Relaxed structures: Al0.6875Ga0.3125As/GaAs0.8125Sb0.1875 on Al0.5625Ga0.4375As(001)

Each layer is strained to the substrate's lattice, and an alloy is one quasirandom cell.

Bulk Al0.6875Ga0.3125As, strained in its (001) plane (11 Al, 16 As and 5 Ga atoms), relaxed in r2SCAN+rVV10:
32
Lattice="8.003 0 0 0 8.003 0 0 0 11.3265" pbc="T T T"
Ga 4.003 0 0.704
Al 8.001 0.001 0.702
Al 4.004 4 0.71
Al 8.002 4.001 0.705
As 1.999 0 2.124
As 6.004 -0.001 2.125
As 2 4.001 2.121
As 6.003 4.003 2.123
Al 2.002 2.003 3.54
Al 6.001 2.003 3.54
Al 2.002 6 3.54
Al 6.001 6 3.54
As 0 2 4.956
As 4.002 1.998 4.957
As 4.002 6.005 4.955
As 8.002 6.004 4.954
Al 0.002 4.004 6.37
Ga 4.002 4.003 6.374
Al 0.001 8.002 6.374
Al 4 8.001 6.377
As 2 0.002 7.786
As 6.002 0 7.785
As 2 3.999 7.789
As 6.004 4.002 7.787
Al 2.001 1.998 9.203
Ga 6.001 1.999 9.204
Ga 2.001 6.004 9.201
Ga 6.001 6.005 9.203
As 0.002 2.002 10.618
As 3.999 2.003 10.619
As -0.001 6.001 10.619
As 4.001 6 10.62

Bulk GaAs0.8125Sb0.1875, strained in its (001) plane (GaAs0.8125Sb0.1875), relaxed in r2SCAN+rVV10:
{"group": "Pmm2", "cell": {"a": 8.003, "b": 8.003, "c": 11.613}, "sites": [["As", "1a", 0, 0, 0.4379], ["As", "1c", 0.5, 0, 0.4378], ["As", "1c", 0.5, 0, 0.9371], ["As", "1d", 0.5, 0.5, 0.4374], ["As", "1d", 0.5, 0.5, 0.9367], ["As", "4i", 0.2558, 0.2481, 0.6852], ["As", "4i", 0.2567, 0.2478, 0.1897], ["Ga", "2e", 0.2525, 0, 0.315], ["Ga", "2e", 0.2629, 0, 0.8078], ["Ga", "2f", 0.2607, 0.5, 0.8061], ["Ga", "2f", 0.2631, 0.5, 0.3079], ["Ga", "2g", 0, 0.2395, 0.5686], ["Ga", "2g", 0, 0.2499, 0.0768], ["Ga", "2h", 0.5, 0.2483, 0.0598], ["Ga", "2h", 0.5, 0.2497, 0.5585], ["Sb", "1a", 0, 0, 0.9378], ["Sb", "1b", 0, 0.5, 0.437], ["Sb", "1b", 0, 0.5, 0.9381]]}

A superlattice of the two layers (18 Al, 44 As, 30 Ga and 4 Sb atoms), relaxed in r2SCAN:
96
Lattice="8.003 0 0 0 8.003 0 0 0 34.4125" pbc="T T T"
Al 0 0.004 0.689
Ga 4.001 0.081 0.733
Al 0 3.997 0.687
Al 4.001 3.895 0.754
As 1.987 0.018 2.136
As 6.016 0.018 2.135
As 1.984 3.982 2.137
As 6.019 3.981 2.136
Al 2.006 6.001 3.536
Al 5.997 6.001 3.535
Al 1.983 2 3.573
Al 6.021 2 3.573
As 0 1.998 5.003
As 4.002 1.996 4.968
As 4.003 6.005 4.959
As 8.002 6.004 4.954
Al 0.002 4.014 6.39
Ga 4.002 4.004 6.386
Al 0.001 7.99 6.396
Al 4.001 7.999 6.39
As 2.001 4.002 7.806
As 6.003 4.005 7.805
As 2.002 8.001 7.805
As 6.001 8 7.804
Al 2.002 1.998 9.221
Ga 6 2 9.224
Ga 2.004 6.003 9.225
Ga 5.999 6.004 9.227
As 0.003 2.003 10.642
As 3.998 2.005 10.641
As 0 6.002 10.644
As 4.002 5.998 10.642
Al 8.001 0.001 12.054
Al 4.004 4.003 12.061
Al 8.002 4.002 12.059
Ga 4.003 8.001 12.051
As 2.003 4.007 13.474
As 6.001 4.009 13.477
As 2 8 13.474
As 6.002 7.999 13.476
Al 2.012 2.002 14.882
Al 5.991 2.002 14.883
Al 2.002 6.004 14.9
Al 6.001 6.004 14.902
As 0 2 16.268
As 4.001 2.001 16.311
As 0 6.005 16.319
As 4.001 6.003 16.317
Ga 0 0.029 17.713
Ga 4.001 0.002 17.736
Ga 0 3.976 17.711
Ga 4.001 4.001 17.735
As 1.99 0.022 19.14
As 6.013 0.022 19.14
As 1.989 3.981 19.139
As 6.014 3.981 19.139
Ga 1.925 6.003 20.51
Ga 6.078 6.003 20.51
Ga 2.008 2.002 20.598
Ga 5.995 2.002 20.598
As 0 2.001 21.998
As 0 6.003 21.99
Sb 4.002 6.004 22.042
As 4.002 2.002 22.053
Ga 0 0.002 23.409
Ga 0 4 23.41
Ga 4.002 0.085 23.564
Ga 4.001 3.919 23.564
As 1.946 0.015 24.902
As 6.057 0.015 24.902
As 1.946 3.988 24.902
As 6.057 3.988 24.902
Ga 1.896 2.001 26.328
Ga 6.107 2.001 26.328
Ga 1.913 6.003 26.312
Ga 6.09 6.003 26.312
As 0 2.002 27.831
Sb 4.001 2.001 27.844
As 0 6.003 27.829
Sb 4.002 6.003 27.848
Ga 0 0.015 29.256
Ga 0 3.988 29.258
Ga 4.002 0.001 29.465
Ga 4.002 4.001 29.465
As 1.939 0.017 30.772
As 6.064 0.017 30.772
As 1.94 3.986 30.774
As 6.063 3.986 30.774
Ga 1.967 1.999 32.228
Ga 6.036 1.999 32.228
Ga 1.887 6.005 32.152
Ga 6.116 6.005 32.152
As 4.001 2.001 33.632
Sb 4.001 5.993 33.632
As 0 2 33.687
As 0 6.003 33.687
